Relaxed structures from a DFT study of interstitial O near the interface of amorphous Al2O3 on amorphous InGaZnO4

They can include metastable forms and reference structures, such as a clean host or a free molecule. Learned potentials proposed many of the starting structures, and made any amorphous part.

A periodic cell (Al52Ga20In20O158Zn20), relaxed in r2SCAN:
270
Lattice="11 0 0 0 11 0 0 0 25.6374" pbc="T T T"
Ga 8.269 3.742 0.289
O 7.588 9.459 0.273
O 0.276 9.921 0.264
In 2.566 3.955 0.472
Zn 6.866 0.218 0.61
O 5.702 7.182 0.647
Zn 3.547 0.535 0.673
Ga 5.69 5.285 1.03
O 8.974 5.343 0.991
In 10.959 6.146 1.099
In 3.569 7.521 1.107
O 1.398 7.723 1.122
In 9.434 9.099 1.122
O 5.882 3.2 1.16
O 3.844 5.381 1.325
O 3.38 9.786 1.547
O 3.076 2.221 1.587
O 9.035 2.684 1.595
O 0.378 0.972 1.74
Zn 10.955 2.894 1.674
Zn 1.512 9.663 1.839
O 5.749 0.274 2.233
O 0.889 4.507 2.191
O 9.787 7.499 2.521
Ga 5.853 2.068 2.557
O 8.88 10.453 2.716
O 6.447 5.553 2.79
Zn 8.531 5.78 2.853
O 4.376 7.772 3.094
Ga 10.457 0.29 3.176
Ga 2.906 2.058 3.39
In 4.411 9.936 3.415
Zn 8.839 2.862 3.515
O 0.563 9.755 3.547
O 4.654 2.706 3.848
O 1.301 6.797 3.776
O 7.163 1.984 3.858
Zn 5.017 4.726 3.915
Ga 10.908 7.98 3.94
O 3.017 0.377 4.036
Ga 1.402 4.925 3.951
In 6.229 7.4 4.018
O 9.269 4.58 4.214
O 1.73 3.034 4.34
O 10.105 1.58 4.393
In 7.632 10.982 4.488
O 3.271 5.216 4.597
Zn 3.087 7.19 4.564
O 6.125 9.474 4.615
O 8.058 7.078 4.895
Zn 1.827 10.248 5.058
O 3.27 8.961 5.283
O 6.247 4.221 5.43
Ga 5.755 2.415 5.471
Zn 0.11 2.772 5.595
O 10.743 8.14 5.725
O 0.755 4.813 5.804
O 5.284 6.838 5.84
In 8.236 5.165 5.883
O 8.999 10.299 5.896
O 6.67 0.995 6.146
In 2.75 4.023 6.309
O 4.203 2.424 6.588
Zn 0.212 6.441 6.638
In 8.777 8.358 6.603
In 4.877 8.671 6.678
O 1.124 10.726 6.799
Zn 5.593 5.351 7.03
O 1.498 2.505 7.111
O 9.789 2.488 7.159
O 9.326 6.407 7.295
In 10.049 0.327 7.382
Zn 2.785 0.976 7.403
O 1.708 7.366 7.47
O 4.312 10.599 7.554
Ga 1.085 9.062 7.665
O 7.34 4.642 7.767
O 6.958 8.945 7.769
O 4.009 4.729 7.931
In 6.391 0.085 7.999
In 8.114 2.763 8.447
O 10.355 9.116 8.382
Ga 4.476 2.958 8.468
O 8.355 0.499 8.648
O 4.331 8.016 8.633
O 6.114 2.088 8.738
In 0.312 3.093 8.726
Zn 8.43 5.883 8.987
Zn 2.568 7.096 9.141
O 3.256 1.772 9.237
O 2.099 9.688 9.223
Ga 3.929 9.712 9.218
O 10.853 1.122 9.442
O 9.562 4.203 9.406
O 6.482 6.315 9.901
In 6.907 8.515 9.928
O 1.63 4.013 9.994
O 5.508 10.234 10.04
Ga 10.447 8.202 10.08
Zn 1.29 0.053 10.249
O 8.773 7.437 10.22
O 4.721 3.634 10.33
O 0.774 6.974 10.305
Ga 4.927 5.439 10.419
In 9.207 0.415 10.656
Zn 6.101 2.199 10.743
O 8.046 2.241 10.68
Ga 2.872 2.825 10.846
O 3.428 6.494 10.751
O 10.76 9.777 11.122
O 7.893 10.022 11.332
In 9.285 3.715 11.389
O 2.032 1.262 11.537
In 1.554 5.474 11.564
Zn 7.206 6.32 11.899
O 3.685 9.25 11.922
Zn 4.995 10.626 11.994
O 5.117 1.485 12.2
Ga 4.512 7.486 12.206
O 6.411 8.118 12.195
O 5.318 5.772 12.263
O 10.94 3.241 12.371
O 2.818 3.963 12.376
O 8.211 4.915 12.584
O 10.098 0.666 12.899
Ga 0.84 1.503 12.861
Ga 7.501 9.455 13.022
Ga 10.73 9.812 13.002
Ga 2.464 8.985 13.327
O 0.702 8.228 13.39
Zn 4.194 4.65 13.48
O 0.534 5.499 13.46
O 3.291 7.251 13.528
O 7.738 2.221 13.698
Ga 5.904 1.971 13.764
O 1.361 10.641 13.756
O 6.263 10.464 13.902
O 9.15 9.4 14.016
O 5.842 3.792 14.06
Al 0.058 3.923 14.101
Al 7.687 4.067 14.071
O 0.9 2.381 14.407
Al 0.579 6.87 14.529
In 9.245 1.348 14.824
O 9.4 3.706 14.848
O 7.403 5.512 15.1
O 3.036 9.185 15.116
O 4 5.535 15.336
O 5.294 1.425 15.446
O 10.063 7.078 15.409
Al 3.631 7.408 15.376
O 5.521 7.441 15.456
Al 1.801 10.356 15.58
Al 6.155 10.884 15.632
O 1.879 6.691 15.666
Al 9.648 8.816 15.662
Al 5.722 5.651 15.822
O 2.995 3.31 15.862
O 0.608 4.23 15.999
O 7.86 0.251 16.132
Al 1.363 2.455 16.126
Al 2.386 4.99 16.092
Al 8.524 6.432 16.128
O 0.192 9.633 16.205
O 2.126 0.892 16.279
O 8.115 8.216 16.299
O 10.481 1.862 16.525
Al 4.536 2.724 16.464
Al 9.797 3.578 16.709
O 5.443 9.724 16.738
O 5.654 4.078 16.846
Al 6.415 8.155 16.858
O 8.02 2.782 17.179
O 8.946 5.105 17.23
O 3.799 7.603 17.331
O 6.749 6.294 17.394
Al 7.234 4.317 17.626
O 2.567 10.056 17.645
Al 7.857 1.114 17.729
Al 4.075 9.261 17.792
O 4.187 1.84 17.932
O 2.413 5.164 17.859
Al 0.776 9.526 17.998
Al 2.528 0.947 18.136
O 1.483 2.533 18.05
Al 2.593 6.832 18.363
O 10.286 3.484 18.524
O 1.223 7.897 18.481
O 6.431 0.498 18.58
O 6.673 8.464 18.647
Al 10.821 1.754 18.651
Al 1.107 4.25 18.717
O 10.114 9.072 18.669
O 0.776 0.159 18.788
O 9.247 0.811 18.763
O 0.081 5.7 18.999
Al 7.163 6.786 19.139
Al 9.403 5.003 19.265
Al 10.621 7.416 19.326
O 7.462 4.643 19.357
O 8.887 6.791 19.374
Al 5.042 1.451 19.456
O 4.48 9.299 19.582
Al 6.316 9.922 19.737
Al 9.414 10.309 19.683
O 3.227 0.799 19.886
O 3.355 6.711 19.959
O 5.878 6.331 20.283
O 0.422 1.885 20.43
O 5.918 2.745 20.432
O 1.873 4.174 20.372
O 7.913 10.15 20.487
Al 0.941 0.16 20.698
Al 4.782 7.715 20.701
O 5.501 0.293 20.831
Al 6.119 4.574 20.758
O 1.987 9.69 20.838
Al 3.685 10.383 20.937
O 9.733 4.661 20.985
O 0.056 7.448 21.048
Al 2.909 5.433 21.084
O 10.374 10.41 21.109
O 6.161 8.708 21.404
Al 1.277 2.931 21.501
O 4.356 4.55 21.63
Al 6.554 1.605 21.79
Al 0.023 5.742 21.84
Al 1.615 8.137 21.792
O 3.59 8.24 21.994
Al 7.538 9.561 22.108
O 8.22 2.299 22.234
O 1.794 6.251 22.178
O 7.147 4.834 22.28
Al 8.809 4.139 22.395
O 0.987 0.466 22.513
O 2.69 2.422 22.508
O 0.437 3.94 22.644
O 3.826 10.88 22.741
Al 4.131 3.348 22.91
Al 10.574 10.242 22.878
O 6.931 0.057 22.959
O 9.018 9.057 22.976
O 5.588 2.366 23.102
O 9.778 5.912 23.134
Al 2.451 0.824 23.305
O 0.741 8.865 23.285
O 4.999 6.422 23.585
Al 4.135 7.9 23.626
Al 6.556 5.754 23.684
Al 5.31 10.802 23.71
Al 9.27 7.454 23.771
Al 8.688 1.698 23.857
O 9.982 0.514 24.185
O 9.281 3.508 24.178
O 7.562 7.153 24.181
O 5.374 9.104 24.235
Al 0.068 3.927 24.329
O 4.066 3.485 24.674
O 2.826 8.051 24.759
O 2.124 0.536 24.968
Al 5.701 2.623 24.999
Al 1.045 8.415 25.02
O 7.476 1.91 25.15
O 6.677 4.591 25.062
O 5.158 0.799 25.176
O 1.007 5.138 25.183
O 10.258 7.689 25.232
Al 6.57 8.217 25.205
O 0.538 2.582 25.361
Al 0.426 0.753 25.523

A periodic cell (Al104Ga40In40O317Zn40, charge +2, net moment 2 μB), relaxed in HSE06:
541
Lattice="11 11 0 -11 11 0 0 0 25.6374" pbc="T T T"
O -3.423 9.47 0.221
O 7.575 9.461 0.22
O 0.264 9.908 0.23
O 0.262 20.914 0.233
Ga -2.695 3.754 0.3
Ga -2.687 14.753 0.29
In 2.589 3.954 0.495
In 2.594 14.956 0.478
O -5.302 7.202 0.63
O 5.7 7.19 0.647
Zn 6.919 11.228 0.643
Zn -4.08 11.234 0.666
Zn 3.545 11.543 0.663
Zn -7.46 11.56 0.67
Ga -5.306 5.318 1.046
In -1.594 9.077 1.04
In -1.592 20.078 1.036
O -2.011 5.326 1.073
In -0.043 6.133 1.14
In -7.418 7.524 1.054
In 3.581 7.517 1.067
O 1.394 7.71 1.125
Ga -5.31 16.307 1.073
O -2.008 16.328 1.06
In -0.037 17.138 1.134
O 1.398 18.718 1.11
O -5.158 14.232 1.179
O 5.847 14.226 1.156
O 3.838 5.397 1.305
O 3.843 16.4 1.281
O -1.912 2.685 1.609
Zn -0.003 2.898 1.614
O -7.662 9.841 1.607
O 3.345 9.81 1.589
O 3.068 13.21 1.625
O -1.911 13.682 1.6
Zn -0.001 13.889 1.605
O 0.401 0.969 1.726
O 0.4 11.958 1.721
O -7.93 13.215 1.658
Zn -9.537 9.648 1.816
Zn 1.464 9.649 1.813
O 0.928 4.484 2.192
O 0.925 15.477 2.173
O 5.831 11.287 2.328
O -5.17 11.306 2.35
O -1.339 7.539 2.515
O -2.201 10.575 2.47
O 8.811 10.572 2.474
Ga 5.818 13.112 2.547
O -1.345 18.54 2.509
Ga -5.192 13.128 2.579
O -4.614 5.576 2.837
Zn -2.553 5.809 2.917
O -4.616 16.573 2.867
Zn -2.553 16.806 2.903
O -6.712 7.716 3.057
O 4.299 7.703 3.083
Ga -0.635 11.297 3.068
Ga 10.375 11.301 3.073
Ga 2.857 13.021 3.419
Zn -2.141 2.87 3.51
O 0.408 9.728 3.481
In -6.745 9.892 3.488
In 4.285 9.882 3.461
Ga -8.151 13.025 3.453
Zn -2.143 13.867 3.498
O 0.416 20.737 3.484
O 1.06 6.714 3.737
O 1.065 17.723 3.701
O -3.84 13.092 3.838
O 7.163 13.076 3.809
Ga -0.256 7.984 3.944
O -6.396 13.689 3.903
O 4.61 13.673 3.86
Zn 4.992 15.683 3.932
Ga 1.359 15.879 3.946
Ga -0.25 18.987 3.931
Ga 1.357 4.875 3.979
Zn -6.003 15.694 3.987
In -3.64 10.921 4.109
In 7.383 10.915 4.103
O 2.93 11.355 4.138
O -8.083 11.377 4.211
O -1.674 15.562 4.228
Zn 2.885 18.121 4.248
O -1.689 4.559 4.26
Zn 2.875 7.131 4.257
In -4.991 7.337 4.251
In 6.024 7.337 4.292
O 1.646 3.02 4.371
O -4.983 9.392 4.416
O 6.031 9.393 4.42
O 1.665 14.011 4.356
O -0.879 1.457 4.486
O -0.876 12.471 4.463
O 3.219 16.188 4.539
O 3.221 5.199 4.614
O -3.107 6.921 4.969
Zn -9.411 10.166 5.049
Zn 1.618 10.182 4.999
O -3.098 17.916 5.01
O -8.035 8.831 5.119
O 2.973 8.828 5.145
O -2.261 10.097 5.474
O 8.736 10.068 5.486
Ga -5.272 13.436 5.501
Ga 5.727 13.416 5.466
O 6.154 15.231 5.507
Zn 0.139 13.971 5.646
O -4.814 15.24 5.554
Zn 0.159 2.948 5.676
O -0.382 8.139 5.743
O -0.348 19.16 5.726
O 0.863 4.913 5.918
In -2.781 5.032 5.921
O -4.463 11.881 5.928
O 6.611 11.901 5.924
O 0.873 15.92 5.866
In -2.702 16.018 5.926
O -5.939 6.849 6.097
O 5.097 6.841 6.159
In 2.802 15.029 6.329
In 2.801 4.1 6.429
In -1.235 11.567 6.448
In -2.372 8.252 6.523
In 9.778 11.521 6.459
In -2.33 19.238 6.546
O 4.155 13.308 6.553
O -6.83 13.427 6.638
Zn 0.234 6.543 6.7
O 0.828 10.762 6.69
Zn 0.344 17.583 6.666
O -10.182 10.743 6.753
In -7.116 8.308 6.912
In 3.863 8.269 6.94
O -1.259 13.624 7.011
O -1.206 2.572 7.064
Zn -8.216 11.947 7.069
Zn 2.745 11.936 7.058
O 1.549 2.558 7.207
O 1.508 13.537 7.156
Zn -5.384 5.382 7.331
O -6.836 10.402 7.286
O 4.196 10.366 7.28
O -1.539 17.334 7.299
O -1.652 6.33 7.35
Zn -5.268 16.382 7.351
O 1.704 7.696 7.591
In 6.378 10.83 7.634
O 1.749 18.722 7.612
O -3.559 4.39 7.745
In -4.621 10.834 7.661
O -3.939 8.834 7.781
O 7.082 8.848 7.809
Ga 0.79 9.318 7.845
O -3.488 15.491 7.786
O 3.984 15.479 7.979
Ga 0.826 20.322 7.96
O 4.027 4.593 8.121
O 8.46 11.412 8.137
O -2.558 11.452 8.116
In 8.102 13.537 8.47
In -2.879 13.593 8.497
Ga 4.415 13.7 8.508
O -0.879 9.082 8.621
O 6.09 12.86 8.613
Ga -6.582 13.681 8.582
O -4.888 12.929 8.664
O -0.841 20.069 8.738
In 0.23 2.995 8.786
In 0.286 14.019 8.785
Zn -2.22 16.553 8.946
Zn -2.496 5.511 8.978
O -6.777 8.325 9.009
O 4.222 8.294 9.046
Ga 3.881 10.206 9.142
O -7.653 12.142 9.085
O 3.327 12.15 9.068
O -5.072 6.087 9.218
Ga -7.095 10.211 9.187
O 1.967 9.753 9.304
O 5.987 6.068 9.363
O -9.002 9.771 9.378
O -0.019 12.1 9.522
O -1.572 3.805 9.64
Zn 2.075 7.644 9.561
In -4.689 8.121 9.596
In 6.339 8.152 9.616
O -1.498 14.814 9.616
Zn 2.269 18.583 9.57
O -0.015 1.13 9.652
O -5.277 10.393 9.773
O 5.635 10.394 9.869
In -1.623 10.937 9.935
O 1.607 3.898 10.043
Ga 4.424 5.275 10.039
In 9.407 10.886 9.959
O 1.703 14.861 10.017
Ga -1.088 7.919 10.097
Zn -9.282 11.54 10.131
Zn 1.675 11.514 10.104
O -2.729 7.064 10.194
O -2.644 18.071 10.188
O 4.555 14.402 10.329
Ga 4.719 16.267 10.319
Ga -0.972 18.935 10.3
O 0.355 6.873 10.365
O -6.563 14.416 10.364
O 0.51 17.902 10.395
Zn -4.819 12.244 10.544
Zn 6.136 12.302 10.52
O -2.874 12.523 10.558
O 8.099 12.473 10.562
O 3.02 6.416 10.67
O 3.261 17.422 10.743
Ga 2.848 3.083 11.246
Ga 2.917 13.988 11.176
Zn -3.938 16.696 11.243
O -1.277 9.383 11.268
O -1.128 20.443 11.41
In 1.01 5.252 11.565
In 1.228 16.298 11.583
In -1.879 2.861 11.669
O -8.737 12.431 11.729
O 2.194 12.386 11.705
In -1.786 13.832 11.744
O 5.202 5.791 11.794
Ga 4.14 7.457 11.763
O 5.842 8.41 11.834
O -7.522 9.381 11.811
Ga -6.695 7.5 11.935
O -5.037 8.463 11.932
O 3.269 9.251 11.864
O -5.515 5.898 11.98
Zn -3.465 6.283 11.962
Zn 4.982 10.324 12.127
O -5.683 12.224 12.231
O 5.225 12.22 12.188
O -0.036 3.366 12.336
O -0.063 14.719 12.273
O -2.96 15.494 12.297
O -2.815 4.55 12.413
Zn -5.897 10.329 12.361
O 2.897 15.244 12.482
O 2.706 4.328 12.58
O -0.793 0.794 12.815
O -0.863 12.099 12.781
O -2.131 18.104 12.942
Ga 0.945 1.453 12.97
Ga -1.228 8.943 13.054
Ga 0.947 12.342 13.051
Ga -0.4 20.911 13.128
O -2.683 7.742 13.204
Ga -8.549 9.098 13.313
Ga 2.174 9.264 13.329
Zn 4.335 4.935 13.41
O 0.56 8.248 13.353
Zn 4.38 15.908 13.432
O -2.826 18.972 13.37
O 0.705 19.358 13.391
O 0.233 5.576 13.504
O 3.414 18.377 13.508
O 4.077 7.413 13.606
O 0.672 16.646 13.608
Ga 5.918 13.004 13.66
Ga -5.039 13.069 13.691
O 7.795 13.128 13.658
Ga 5.753 8.318 13.792
Ga -4.289 8.427 13.774
O -9.604 10.723 13.822
O -3.189 13.233 13.789
Al -3.256 4.038 14.043
O 1.482 10.825 13.977
O 5.9 14.807 13.983
O -5.136 14.878 13.976
Al -3.252 15.121 14.022
Al 0.016 3.938 14.131
O 5.941 10.099 14.054
O -4.72 10.178 14.069
Al 0.082 15.058 14.064
O 1.057 13.603 14.315
O 0.992 2.486 14.403
Al 0.519 6.91 14.544
O -1.497 9.929 14.55
O 9.528 9.983 14.622
Al 0.685 18.035 14.588
In -1.694 12.066 14.778
O -1.556 14.924 14.811
O -1.615 3.662 14.87
In 9.237 12.102 14.863
O -3.517 5.564 15.026
O -3.545 16.614 15.045
O 2.949 9.114 15.059
O -7.855 9.28 15.082
O -5.231 7.611 15.231
Al -7.306 7.519 15.331
O 5.293 12.45 15.348
O 4.159 16.698 15.344
O 4.132 5.642 15.443
O 1.963 6.631 15.43
Al 3.602 7.433 15.415
O -5.66 12.46 15.363
O 5.756 7.557 15.469
O -0.801 18.209 15.502
O -0.822 7.225 15.605
Al -9.089 10.415 15.628
Al 6.078 10.884 15.645
Al 1.919 10.425 15.727
Al -4.802 10.934 15.666
O 2.008 17.805 15.697
Al -5.147 5.686 15.833
O 3.083 14.424 15.85
O 3.068 3.356 15.865
Al -5.164 16.677 15.916
O 0.633 4.26 16.014
Al -1.186 8.972 16.014
Al -1.146 19.927 15.991
Al 1.405 2.496 16.129
Al 2.449 4.998 16.065
Al -2.398 6.49 16.097
Al 1.415 13.544 16.073
O 0.678 15.294 16.089
Al 2.457 16.075 16.077
Al -2.329 17.462 16.079
O -3.159 11.309 16.215
O 7.721 11.301 16.186
O -8.785 11.956 16.307
O 2.247 12.011 16.312
O -2.81 8.266 16.362
O 0.413 9.673 16.407
O -0.47 12.901 16.376
Al -6.391 13.741 16.434
Al 4.596 13.761 16.416
O -2.737 19.216 16.437
O 0.485 20.595 16.369
O -0.478 1.849 16.512
Al -1.17 14.585 16.646
Al -1.204 3.538 16.699
O 5.503 9.715 16.829
O -5.463 9.762 16.793
O -5.228 15.066 16.809
O 5.767 15.093 16.767
Al -4.484 8.234 16.936
Al 6.592 8.222 16.997
O -2.076 5.108 17.189
O -2.9 13.806 17.235
O -2.051 16.135 17.218
O -4.299 6.397 17.344
O 3.812 7.646 17.297
O -7.016 7.672 17.284
O 8.069 13.76 17.259
O -4.311 17.348 17.442
Al -3.711 4.279 17.635
O 2.696 10.137 17.64
O -8.271 10.142 17.709
Al -3.694 15.31 17.662
O 2.43 5.228 17.823
Al 7.861 12.098 17.773
Al -3.085 12.152 17.773
O 2.526 16.232 17.846
Al -6.797 9.319 17.855
Al 4.152 9.273 17.868
O -6.713 12.892 17.928
O 4.302 12.926 17.927
O 1.532 2.576 18.053
Al 0.937 9.577 18.119
Al 2.629 12.058 18.143
O 1.536 13.583 18.06
Al 0.988 20.558 18.1
Al -8.377 12.018 18.155
Al 2.761 17.883 18.343
Al 2.676 6.848 18.405
O -0.683 3.503 18.508
O -0.668 14.508 18.493
Al -0.132 1.763 18.63
O 1.336 7.936 18.579
O -0.817 9.097 18.635
Al 1.165 15.317 18.629
O 1.392 18.928 18.579
O -0.777 20.078 18.617
Al 1.132 4.286 18.68
O -4.266 8.492 18.714
O -4.499 11.539 18.651
O 6.465 11.497 18.661
O -1.654 11.822 18.75
O 9.306 11.769 18.73
Al -0.096 12.806 18.694
O 6.75 8.477 18.759
O -10.129 11.201 18.82
O 0.884 11.213 18.844
O 0.109 5.734 18.949
O 0.124 16.741 18.91
Al -3.8 6.781 19.145
Al -1.554 5.035 19.237
Al -1.525 16.033 19.24
Al -3.776 17.757 19.195
O -3.535 4.724 19.331
O -2.067 6.817 19.319
Al -0.331 7.435 19.314
Al -0.293 18.428 19.306
O -3.508 15.71 19.374
O -2.044 17.814 19.373
Al -5.888 12.494 19.478
Al 5.111 12.489 19.476
O -6.443 9.344 19.634
O 4.532 9.312 19.636
Al -1.525 10.326 19.681
Al 9.475 10.282 19.671
Al -4.618 9.966 19.801
Al 6.368 9.95 19.819
O -7.669 11.871 19.896
O 3.343 11.853 19.868
O 3.49 17.736 19.946
O 3.461 6.702 19.966
O -5.039 6.377 20.349
O 1.901 15.246 20.334
O 0.446 1.915 20.431
O 1.895 4.221 20.353
O 5.951 6.367 20.374
O -3.013 10.191 20.519
O 7.985 10.168 20.521
O 0.468 12.921 20.468
O -5.03 13.792 20.462
O 5.985 13.784 20.453
Al -6.138 7.762 20.743
Al -10.031 11.2 20.715
Al 0.975 11.198 20.739
Al 4.847 7.742 20.76
O -8.949 9.755 20.848
Al -4.845 15.604 20.809
Al 6.153 15.611 20.793
O 2.051 9.745 20.852
O -5.434 11.343 20.882
O 5.554 11.335 20.889
O -1.246 4.698 20.96
O 0.086 7.471 21.035
Al -7.254 10.45 20.955
Al 3.746 10.447 20.953
O -1.204 15.683 20.964
O 0.111 18.467 21.03
Al 2.95 5.452 21.093
O -0.566 10.4 21.107
Al 2.966 16.478 21.056
O -0.566 21.39 21.095
O -4.783 8.775 21.448
Al 1.298 2.978 21.483
O 6.193 8.777 21.462
Al 1.326 14.015 21.476
O 4.386 15.565 21.636
O 4.38 4.562 21.665
Al 0.048 5.768 21.823
Al 1.648 8.164 21.789
Al 6.598 12.648 21.817
Al -4.405 12.653 21.817
Al 0.077 16.772 21.829
Al 1.663 19.175 21.776
O 3.606 8.238 22.007
O -7.374 8.274 21.993
Al -3.407 9.619 22.142
Al 7.59 9.609 22.145
O 1.816 6.274 22.159
O -2.744 13.341 22.246
O 1.851 17.292 22.152
O -3.819 4.848 22.306
O 8.258 13.337 22.252
O -3.812 15.847 22.316
Al -2.14 4.186 22.404
Al -2.132 15.191 22.394
O -10.004 11.485 22.526
O 1.004 11.463 22.546
O 2.708 13.442 22.491
O -8.31 13.453 22.512
O 0.443 3.973 22.631
O 0.492 14.998 22.643
O -7.137 10.935 22.76
O 3.859 10.919 22.758
Al -0.395 10.243 22.885
Al -6.854 14.348 22.928
Al 4.153 14.357 22.909
Al -0.393 21.247 22.873
O -1.94 9.075 22.992
O 9.06 9.072 22.991
O -4.006 11.107 23.008
O 6.989 11.098 23.006
O -1.214 5.926 23.104
O -5.395 13.373 23.135
O 5.61 13.379 23.125
O -1.204 16.93 23.096
O 0.762 8.856 23.282
Al -8.536 11.849 23.306
Al 2.472 11.849 23.309
O 0.771 19.872 23.274
O -5.963 6.469 23.583
O 5.04 6.46 23.604
Al -6.846 7.936 23.622
Al 4.148 7.921 23.635
Al -4.421 5.769 23.703
Al 5.348 10.835 23.725
Al -5.649 10.855 23.731
Al -4.419 16.759 23.715
Al -1.714 7.459 23.758
Al -1.712 18.457 23.757
Al -2.305 12.717 23.86
Al 8.701 12.72 23.867
O -1.685 3.534 24.2
O -3.414 7.17 24.182
O -5.628 9.145 24.233
O 5.365 9.132 24.244
O -1.011 11.529 24.182
O 9.994 11.53 24.18
O -1.676 14.535 24.186
O -3.411 18.161 24.188
Al 0.102 3.928 24.323
Al 0.109 14.929 24.321
O -6.932 14.472 24.692
O 4.069 14.477 24.672
O 2.832 8.051 24.768
O 2.84 19.07 24.758
Al 1.044 8.394 25.013
O -8.862 11.53 24.964
O 2.141 11.526 24.965
Al -5.279 13.646 25.028
Al 5.717 13.639 25.013
Al 1.049 19.406 25.004
O -4.3 4.624 25.096
O -4.304 15.612 25.106
O 1.008 5.123 25.22
O -0.728 7.66 25.225
Al -4.44 8.228 25.177
Al 6.557 8.213 25.185
O -5.8 11.813 25.234
O 5.195 11.808 25.217
O -3.494 12.964 25.176
O 7.503 12.955 25.175
O 1.01 16.127 25.217
O -0.723 18.665 25.219
O 0.576 2.569 25.332
O 0.579 13.566 25.325
Al 0.433 0.745 25.493
Al 0.434 11.741 25.488
